Relaxed surfaces of Ca2Pd6Sb (R-3m)

Miller indices refer to the conventional cell with roughly a = 5.5 Å, c = 39.4 Å. A slab's termination, or an adsorbate's site, needn't be the most stable one. Unless it was free, the lattice is the bulk crystal's, which may come from another functional.

A (0001) slab (4 Ca, 12 Pd and 2 Sb atoms), relaxed in r2SCAN with the first 7 atoms held:
18
Lattice="5.5127 0 0 -2.7564 4.7741 0 0 0 25.8947" pbc="T T F"
Ca 0 3.183 10.381
Pd 1.376 0.795 11.794
Pd 4.137 0.795 11.794
Pd 2.756 3.185 11.794
Sb 0 0 13.991
Pd 2.756 1.591 13.97
Ca 0 3.183 14.263
Pd -1.357 2.399 7.618
Pd 1.357 2.399 7.618
Pd 0 4.75 7.618
Ca 0 0 8.805
Pd 2.756 1.591 9.698
Pd 1.376 0.795 16.19
Pd 4.137 0.795 16.19
Pd 2.756 3.185 16.19
Ca 0 3.183 17.883
Pd 0 0 18.448
Sb 2.756 1.591 18.383

A (10-11) slab (24 Ca, 72 Pd and 12 Sb atoms), relaxed in r2SCAN with the first 46 atoms held:
108
Lattice="11.0254 0 0 -2.7564 13.1475 0 0 0 29.2371" pbc="T T F"
Ca 2.756 6.332 11.779
Ca 8.269 6.332 11.779
Pd 0 4.929 11.952
Pd 5.513 4.929 11.952
Ca 2.756 2.478 12.249
Ca 8.269 2.478 12.249
Pd 0 0.578 12.481
Pd 5.513 0.578 12.481
Ca 0 11.826 12.712
Ca 5.513 11.826 12.712
Pd 2.756 9.374 13.009
Pd 8.269 9.374 13.009
Ca 0 7.972 13.182
Ca 5.513 7.972 13.182
Sb 0 2.94 13.796
Sb 5.513 2.94 13.796
Pd 1.376 5.218 14.318
Pd 4.137 5.218 14.318
Pd 6.889 5.218 14.318
Pd 9.649 5.218 14.318
Pd 2.756 11.727 14.328
Pd 8.269 11.727 14.328
Pd 1.378 0.867 14.85
Pd 4.135 0.867 14.85
Pd 6.891 0.867 14.85
Pd 9.647 0.867 14.85
Pd 2.756 7.441 14.85
Pd 8.269 7.441 14.85
Pd 2.756 3.154 15.373
Pd 8.269 3.154 15.373
Pd -1.376 9.663 15.382
Pd 1.376 9.663 15.382
Pd 4.137 9.663 15.382
Pd 6.889 9.663 15.382
Sb 0 11.941 15.905
Sb 5.513 11.941 15.905
Ca 0 6.91 16.518
Ca 5.513 6.91 16.518
Pd 2.756 5.507 16.691
Pd 8.269 5.507 16.691
Ca 0 3.056 16.988
Ca 5.513 3.056 16.988
Pd 2.756 1.156 17.22
Pd 8.269 1.156 17.22
Ca 2.756 12.403 17.451
Ca 8.269 12.403 17.451
Pd 2.532 0.049 7.78
Pd 8.563 0.182 7.759
Ca 0.145 1.875 7.928
Ca 7.884 11.127 8.167
Ca 2.229 11.163 8.204
Pd 5.55 8.83 8.253
Pd 0.019 8.873 8.278
Ca 8.177 7.218 8.543
Ca 2.693 7.239 8.561
Sb 3.168 2.38 8.936
Sb 8.282 2.484 9.01
Pd 5.043 11.203 9.369
Pd 9.655 4.762 9.491
Pd 4.088 4.811 9.601
Pd -0.52 11.185 9.581
Pd 1.412 4.322 9.67
Pd 6.903 4.588 9.683
Pd 4.078 0.07 10.13
Pd 6.914 0.495 10.087
Pd 0.175 6.841 10.077
Pd 5.615 6.921 10.143
Pd 9.62 0.024 10.178
Pd 1.402 0.586 10.166
Pd -0.446 2.55 10.649
Pd 5.248 2.569 10.581
Pd -1.484 8.877 10.595
Pd 4.036 8.999 10.577
Pd 1.274 9.301 10.6
Pd 6.794 9.337 10.57
Sb 2.875 11.366 11.218
Sb 8.376 11.334 11.263
Pd 0.004 10.047 17.747
Pd 5.496 10.035 17.746
Ca 2.756 8.634 17.84
Ca 8.271 8.64 17.838
Sb 8.34 3.519 18.457
Sb 2.809 3.62 18.727
Pd 6.808 5.653 19.012
Pd 9.491 6.075 19.017
Pd 1.233 5.687 19.107
Pd 4.027 6.061 19.071
Pd -0.316 12.385 19.144
Pd 5.127 12.359 19.12
Pd 4.251 1.191 19.506
Pd 1.292 1.664 19.506
Pd 5.707 8.067 19.543
Pd 9.686 1.145 19.608
Pd 0.13 8.08 19.571
Pd 6.909 1.7 19.691
Pd -0.481 3.717 19.876
Pd 5.151 3.733 19.913
Pd 1.462 10.469 19.946
Pd 6.969 10.513 19.932
Pd 4.129 10.1 20.138
Pd -1.383 10.161 20.118
Sb -2.491 12.525 20.692
Sb 3.002 12.515 20.682
Ca 2.637 7.589 21.057
Ca 8.2 7.831 21.154
Ca 7.989 4.174 21.415
Pd -0.376 6.054 21.361
Pd 5.674 6.054 21.353

A (01-12) slab (12 Ca, 36 Pd and 6 Sb atoms), relaxed in r2SCAN with the first 18 atoms held:
54
Lattice="5.5127 0 0 0 13.4333 0 0 0 28.244" pbc="T T F"
Ca 2.756 4.409 12.148
Pd 1.38 1.431 12.24
Pd 4.133 1.431 12.24
Pd 0 5.782 12.481
Pd 0 12.562 12.499
Ca 2.756 8.18 13.068
Pd 0 3.323 13.522
Pd 0 10.04 13.522
Ca 2.756 11.899 13.975
Pd 0 7.518 14.545
Pd 0 0.865 14.562
Pd 1.38 5.215 14.803
Pd 4.133 5.215 14.803
Ca 2.756 2.238 14.895
Sb 0 11.786 15.586
Pd 1.378 9.474 15.841
Pd 4.135 9.474 15.841
Sb 2.756 7.162 16.096
Ca 0 5.35 7.611
Pd 1.329 2.511 7.839
Pd 4.184 2.511 7.839
Pd 2.756 6.997 7.821
Pd 2.756 0.222 8.311
Ca 0 9.292 8.617
Pd 2.756 11.094 8.777
Pd 2.756 4.544 8.852
Ca 0 0.067 9.306
Pd 2.756 8.677 9.854
Pd 2.756 2.216 10.092
Pd 1.37 6.421 10.135
Pd 4.143 6.421 10.135
Ca 0 3.463 10.378
Sb 2.756 12.898 10.869
Pd 1.373 10.61 11.14
Pd 4.14 10.61 11.14
Sb 0 8.277 11.541
Ca 0 3.347 16.766
Pd 2.756 11.595 16.826
Pd 1.347 0.421 16.979
Pd 4.166 0.421 16.979
Pd 2.756 4.521 17.031
Ca 0 7.107 17.705
Pd 2.756 9.26 18.174
Pd 2.756 2.211 18.357
Ca 0 10.775 18.646
Pd 2.756 6.623 18.715
Pd 2.756 12.97 19.177
Pd 1.362 4.33 19.344
Pd 4.15 4.33 19.344
Ca 0 1.384 19.556
Pd 1.336 8.371 20.319
Pd 4.177 8.371 20.319
Sb 2.756 10.667 20.413
Sb 0 6.099 20.756

A (01-15) slab (24 Ca, 72 Pd and 12 Sb atoms), relaxed in r2SCAN with the first 38 atoms held:
108
Lattice="11.0254 0 0 2.7564 15.2851 0 0 0 27.2488" pbc="T T F"
Pd 2.756 12.8 11.586
Pd 8.269 12.8 11.586
Pd 1.38 2.501 11.829
Pd 4.133 2.501 11.829
Pd 6.893 2.501 11.829
Pd 9.645 2.501 11.829
Pd 2.756 10.087 11.796
Pd 8.269 10.087 11.796
Ca 2.756 5.366 12.645
Ca 8.269 5.366 12.645
Ca 5.513 14.434 12.583
Ca 11.025 14.434 12.583
Sb 5.513 9.277 13.166
Sb 11.025 9.277 13.166
Pd 5.513 6.573 13.379
Pd 11.025 6.573 13.379
Pd 5.513 3.915 13.624
Pd 11.025 3.915 13.624
Pd 4.135 11.557 13.624
Pd 6.891 11.557 13.624
Pd 9.647 11.557 13.624
Pd 12.404 11.557 13.624
Pd 5.513 1.256 13.87
Pd 11.025 1.256 13.87
Sb 2.756 13.838 14.083
Sb 8.269 13.838 14.083
Ca 2.756 2.464 14.604
Ca 8.269 2.464 14.604
Ca 2.756 8.681 14.666
Ca 8.269 8.681 14.666
Pd 1.38 5.329 15.42
Pd 4.133 5.329 15.42
Pd 6.893 5.329 15.42
Pd 9.645 5.329 15.42
Pd 5.513 13.028 15.453
Pd 11.025 13.028 15.453
Pd 5.513 10.315 15.663
Pd 11.025 10.315 15.663
Pd 8.269 0.464 7.738
Pd 1.314 4.926 7.933
Pd 4.2 4.926 7.933
Pd 6.837 4.896 7.927
Pd 9.702 4.896 7.929
Pd 11.025 11.875 8.219
Pd 5.512 11.891 8.263
Ca 5.51 7.726 8.622
Ca 11.029 7.726 8.618
Ca 5.587 2.131 8.759
Ca 10.95 2.129 8.76
Sb 2.765 11.772 8.865
Sb 8.259 11.771 8.866
Pd 2.746 9.172 9.305
Pd 8.279 9.173 9.305
Pd 4.174 13.986 9.532
Pd 6.849 13.985 9.534
Pd 9.672 13.961 9.455
Pd 12.377 13.962 9.456
Pd 2.757 6.353 9.631
Pd 8.269 6.359 9.609
Pd 2.757 3.59 9.703
Pd 8.268 3.576 9.716
Sb 2.755 0.961 10.023
Sb 8.268 0.943 10.18
Ca 5.509 5.008 10.633
Ca 11.029 5.009 10.632
Ca 5.512 11.207 10.791
Ca 11.026 11.204 10.766
Pd 5.547 0.262 11.216
Pd 10.991 0.26 11.219
Pd 4.142 7.845 11.315
Pd 6.885 7.84 11.313
Pd 9.653 7.836 11.317
Pd 12.396 7.841 11.318
Pd 4.127 15.269 15.934
Pd 6.898 15.273 15.93
Pd 9.641 15.279 15.932
Pd 12.41 15.274 15.936
Pd 5.547 7.569 16.03
Pd 10.991 7.568 16.033
Ca 2.757 11.907 16.458
Ca 8.269 11.911 16.483
Ca 5.509 2.821 16.616
Ca 11.029 2.821 16.616
Sb 8.27 6.887 17.069
Sb 2.757 6.869 17.226
Pd 2.756 4.24 17.545
Pd 8.27 4.253 17.533
Pd 2.756 1.477 17.618
Pd 8.27 1.471 17.639
Pd 4.095 9.128 17.717
Pd 12.446 9.13 17.715
Pd 6.917 9.153 17.793
Pd 9.622 9.154 17.794
Pd 5.523 13.943 17.943
Pd 11.015 13.941 17.944
Sb 5.504 11.343 18.384
Sb 11.036 11.344 18.382
Ca 5.588 5.7 18.489
Ca 10.951 5.699 18.49
Ca 5.51 0.104 18.631
Ca 11.028 0.104 18.627
Pd 2.757 11.224 18.986
Pd 8.269 11.239 19.029
Pd 1.313 2.903 19.316
Pd 4.198 2.904 19.316
Pd 6.837 2.933 19.32
Pd 9.701 2.933 19.322
Pd 8.269 7.366 19.511
